Relaxed point defects in Cd2Ge2AsP3 (C2)

Each is one defect in a periodic cell, named by the atoms that it adds and removes. Nearby atoms may have rearranged, and its site needn't be the most stable one. Unless it was free, the lattice is the bulk crystal's, which may come from another functional.

Sn in place of one As atom (As5Cd12Ge12P18Sn, charge +2, atomic moments summing to 0.6 μB), relaxed in HSE06:
48
Lattice="3.4772 -8.6948 5.157 3.4772 8.6948 5.157 -5.4028 0 10.3418" pbc="T T T"
P 1.173 -1.532 3.63
P 1.242 4.279 3.818
Cd -0.767 -0.001 4.511
As 3.475 1.215 5.16
As 3.475 7.048 5.157
Cd 1.34 -2.642 5.874
Cd 1.556 2.847 5.924
P -0.411 1.381 6.654
Ge 3.986 -0.097 7.117
Ge 3.961 5.689 7.085
Ge 4.098 -5.899 7.317
P 2.148 -7.118 7.725
P 2.124 -1.306 7.817
P 2.087 4.499 7.782
Ge 0.279 -5.887 8.377
Ge 0.211 -0.07 8.381
Ge 0.198 5.73 8.375
P 4.61 1.365 8.818
P -1.54 -1.52 8.856
P -1.604 4.253 8.888
Cd 2.706 2.878 9.632
Cd 2.749 -2.941 9.689
Cd -3.46 -0.011 9.689
As 0.774 -4.559 10.329
As 0.772 1.25 10.325
As 0.774 7.035 10.332
Cd -1.198 -2.941 10.971
Cd 5.01 -0.01 10.965
Cd -1.16 2.879 11.019
P 3.089 -1.516 11.799
P -3.071 1.371 11.836
P 3.153 4.245 11.766
Ge 1.268 -5.885 12.281
Ge 1.336 -0.065 12.271
Ge 1.35 5.725 12.28
P -0.572 -1.299 12.835
P -0.598 -7.111 12.939
P -0.537 4.494 12.875
Ge -2.561 -5.901 13.349
Ge -2.436 -0.091 13.539
Ge -2.408 5.694 13.563
P 1.962 1.379 14.004
Cd -0.004 2.845 14.735
Cd 0.199 -2.64 14.784
Sn -1.917 -4.547 15.49
Cd 2.323 0.009 16.153
P 0.311 4.273 16.838
P 0.387 -1.525 17.023

Sn in place of one As atom (As5Cd12Ge12P18Sn, charge +1), relaxed in HSE06:
48
Lattice="3.4772 -8.6948 5.157 3.4772 8.6948 5.157 -5.4028 0 10.3418" pbc="T T T"
P 1.139 -1.484 3.616
P 1.225 4.253 3.765
Cd -0.784 0.007 4.521
As 3.474 1.207 5.16
As 3.474 7.024 5.157
Cd 1.37 -2.642 5.827
Cd 1.557 2.864 5.892
P -0.403 1.391 6.66
Ge 3.985 -0.1 7.124
Ge 3.977 5.688 7.098
Ge 4.078 -5.922 7.227
P 2.142 -7.131 7.739
P 2.113 -1.31 7.802
P 2.091 4.494 7.773
Ge 0.281 -5.889 8.364
Ge 0.215 -0.068 8.381
Ge 0.201 5.725 8.376
P 4.601 1.347 8.828
P -1.536 -1.527 8.863
P -1.613 4.267 8.893
Cd 2.713 2.882 9.635
Cd 2.748 -2.951 9.669
Cd -3.468 -0.019 9.682
As 0.772 -4.569 10.33
As 0.774 1.25 10.325
As 0.773 7.03 10.332
Cd -1.196 -2.946 10.994
Cd 5.016 -0.019 10.977
Cd -1.163 2.88 11.017
P 3.084 -1.524 11.794
P -3.06 1.353 11.828
P 3.162 4.26 11.764
Ge 1.267 -5.887 12.295
Ge 1.334 -0.063 12.272
Ge 1.347 5.72 12.281
P -0.597 -7.116 12.934
P -0.556 -1.301 12.854
P -0.543 4.492 12.883
Ge -2.552 -5.919 13.427
Ge -2.433 -0.095 13.53
Ge -2.431 5.693 13.55
P 1.955 1.392 13.997
Cd 0.172 -2.637 14.832
Cd -0.008 2.862 14.76
Sn -1.903 -4.494 15.485
Cd 2.34 0.019 16.143
P 0.323 4.252 16.884
P 0.425 -1.471 17.04

Sn in place of one As atom (As5Cd12Ge12P18Sn, atomic moments summing to 0.5 μB), relaxed in HSE06:
48
Lattice="3.4772 -8.6948 5.157 3.4772 8.6948 5.157 -5.4028 0 10.3418" pbc="T T T"
P 1.139 -1.493 3.632
P 1.203 4.248 3.759
Cd -0.786 -0.01 4.518
As 3.476 1.191 5.153
Cd 1.392 -2.739 5.834
Cd 1.569 2.864 5.88
P -0.389 1.383 6.648
Ge 3.993 -0.112 7.121
Ge 4.012 5.694 7.095
Ge 4.047 -5.917 7.202
P 2.126 -7.133 7.76
P 2.105 -1.311 7.779
P 2.137 4.487 7.758
Ge 0.242 5.707 8.348
Ge 0.257 -5.888 8.359
Ge 0.223 -0.073 8.375
P 4.629 1.353 8.808
P -1.544 -1.521 8.859
P -1.544 4.27 8.86
Cd 2.738 2.876 9.64
Cd 2.739 -2.938 9.655
Cd -3.47 -0.001 9.67
As 0.775 -4.571 10.324
As 0.775 1.254 10.322
As 0.775 7.003 10.324
Cd -1.184 -2.937 10.991
Cd 5.024 0 10.974
Cd -1.187 2.877 11.004
P 3.098 -1.52 11.784
P -3.08 1.352 11.836
P 3.1 4.266 11.785
Ge 1.295 -5.887 12.288
Ge 1.329 -0.072 12.267
Ge 1.311 5.703 12.295
P -0.576 -7.126 12.892
P -0.548 -1.309 12.865
P -0.584 4.487 12.887
Ge -2.503 -5.912 13.443
Ge -2.438 -0.112 13.523
Ge -2.46 5.698 13.546
P 1.943 1.383 13.997
Cd 0.161 -2.737 14.811
Cd -0.016 2.861 14.763
Sn -1.916 -4.465 15.491
As -1.926 7.026 15.494
Cd 2.343 -0.003 16.131
P 0.35 4.247 16.881
P 0.421 -1.488 17.012

Sn in place of one As atom (As5Cd12Ge12P18Sn, charge -1), relaxed in HSE06:
48
Lattice="3.4772 -8.6948 5.157 3.4772 8.6948 5.157 -5.4028 0 10.3418" pbc="T T T"
P 1.142 -1.501 3.661
P 1.174 4.257 3.765
Cd -0.787 -0.023 4.515
Sn 3.476 -4.447 5.155
Cd 1.418 -2.856 5.851
Cd 1.584 2.872 5.872
P -0.372 1.382 6.631
Ge 3.997 -0.124 7.124
Ge 4.05 5.709 7.102
Ge 4.032 -5.902 7.186
P 2.177 4.498 7.747
P 2.117 -7.12 7.78
P 2.083 -1.303 7.751
Ge 0.275 5.702 8.325
Ge 0.233 -5.884 8.359
Ge 0.222 -0.066 8.373
P 4.637 1.36 8.798
P -1.482 4.274 8.834
P -1.556 -1.507 8.874
Cd 2.717 -2.916 9.64
Cd 2.761 2.892 9.65
Cd -3.477 0.024 9.668
As 0.775 -4.578 10.326
As 0.777 1.262 10.324
As 0.774 6.984 10.324
Cd -1.163 -2.915 11.004
Cd 5.032 0.026 10.974
Cd -1.206 2.89 10.997
P 3.112 -1.509 11.77
P -3.082 1.356 11.845
P 3.037 4.277 11.81
Ge 1.32 -5.889 12.287
Ge 1.331 -0.069 12.271
Ge 1.275 5.701 12.322
P -0.568 -7.119 12.865
P -0.529 -1.305 12.896
P -0.628 4.499 12.899
Ge -2.479 -5.896 13.46
Ge -2.443 -0.125 13.521
Ge -2.499 5.714 13.542
P 1.927 1.383 14.01
Cd 0.135 -2.86 14.794
Cd -0.031 2.87 14.769
As -1.926 1.176 15.494
As -1.925 7.028 15.495
Cd 2.34 -0.019 16.127
P 0.38 4.255 16.874
P 0.411 -1.5 16.98

Sn in place of one As atom (As5Cd12Ge12P18Sn, charge +3), relaxed in HSE06:
48
Lattice="3.4772 -8.6948 5.157 3.4772 8.6948 5.157 -5.4028 0 10.3418" pbc="T T T"
P 1.203 -1.58 3.636
P 1.261 4.309 3.866
Cd -0.752 -0.013 4.489
Sn 3.464 -4.615 5.162
Cd 1.322 -2.649 5.904
Cd 1.558 2.821 5.948
P -0.417 1.365 6.639
Ge 3.994 -0.106 7.105
Ge 3.944 5.685 7.07
Ge 4.132 -5.892 7.41
P 2.157 -7.098 7.696
P 2.136 -1.313 7.819
P 2.083 4.497 7.784
Ge 0.278 -5.886 8.38
Ge 0.212 -0.081 8.371
Ge 0.192 5.725 8.367
P -1.542 -1.52 8.841
P 4.616 1.374 8.802
P -1.599 4.232 8.876
Cd 2.699 2.867 9.623
Cd 2.747 -2.932 9.704
Cd -3.449 -0.007 9.689
As 0.775 -4.556 10.322
As 0.771 1.239 10.318
As 0.774 7.029 10.323
Cd -1.197 -2.936 10.942
Cd 5.007 -0.009 10.946
Cd -1.151 2.872 11.014
P 3.096 -1.511 11.8
P -3.071 1.381 11.84
P 3.15 4.227 11.759
Ge 1.268 -5.889 12.261
Ge 1.339 -0.073 12.265
Ge 1.358 5.721 12.271
P -0.583 -1.307 12.818
P -0.601 -7.111 12.938
P -0.525 4.488 12.861
Ge -2.571 -5.894 13.275
Ge -2.434 -0.099 13.545
Ge -2.376 5.692 13.569
P 1.97 1.363 14.002
Cd 0.221 -2.654 14.74
Cd -0.001 2.825 14.712
As -1.925 1.212 15.497
As -1.921 7.065 15.494
Cd 2.306 -0.007 16.152
P 0.303 4.291 16.795
P 0.355 -1.587 17.002
